Mg3Y2Bi4 (P-43m)

Mg3Y2Bi4 was built from Mg3Y2As4 (P-43m; itself a randomly generated crystal) by replacing As by Bi.

We optimised the atoms and lattice with plane-wave r2SCAN in VASP, keeping the symmetry. We then ran the hybrid HSE06@PBE (GPAW) on the result. For comparison we relaxed it with PBE (VASP) and the machine-learned potential MACE-MPA-0.

Computing times, on virtual CPUs of a shared server
Method | k-points | One run
r2SCAN (VASP) | 4×4×4 | not given
r2SCAN (GPAW) | 4×4×4 | 12 min on 8 CPUs
PBE (VASP) | 4×4×4 | not given
mBJ (VASP) | 4×4×4 | not given
HSE06@PBE (GPAW) | 3×3×3 | 3.6 min on 4 CPUs
MACE-MPA-0 | n/a | under 1 s on 1 CPU
One run is the wall time to compute the 9-atom cell from scratch, at fixed geometry with those k-points, plus any analysis of its bands, orbitals and charges, which differs between methods.

The HSE06@PBE k-mesh misses a band edge, which was reached by a step of 0.26 eV along the r2SCAN bands. Spin-orbit coupling is left out of the properties listed below, though the crystal holds Bi.

The crystal is cubic (P-43m). Its primitive cell in POSCAR format:
Mg3Y2Bi4
1.0
-6.9415 0 0
0 -6.9415 0
0 0 6.9415
Mg Bi Y
3 4 2
Direct
0 0 0.5
0 0.5 0
0.5 0 0
0.2476 0.2476 0.2476
0.2476 0.7524 0.7524
0.7524 0.7524 0.2476
0.7524 0.2476 0.7524
0 0 0
0.5 0.5 0.5

At 0 K, MACE-MPA-0 finds no imaginary vibration in a supercell of 72 atoms.

Property | Method and value
Band gap (eV) | r2SCAN gives 1.24, HSE06@PBE gives 1.41, PBE gives 0.80
Formation energy (eV/atom) | r2SCAN gives −0.494, PBE gives −0.348, MACE-MPA-0 gives −0.278
Volume per atom (Å³) | r2SCAN gives 37.16, PBE gives 37.81, MACE-MPA-0 gives 37.84
Bulk modulus (GPa) | MACE-MPA-0 gives 41
Harmonic-mean electron mass (m_e) | r2SCAN gives 0.417, PBE gives 0.131
Harmonic-mean hole mass (m_e) | r2SCAN gives 0.35, PBE gives 0.32

In r2SCAN the gap is indirect; the valence edge is mainly Bi p; the conduction edge is mainly Y d.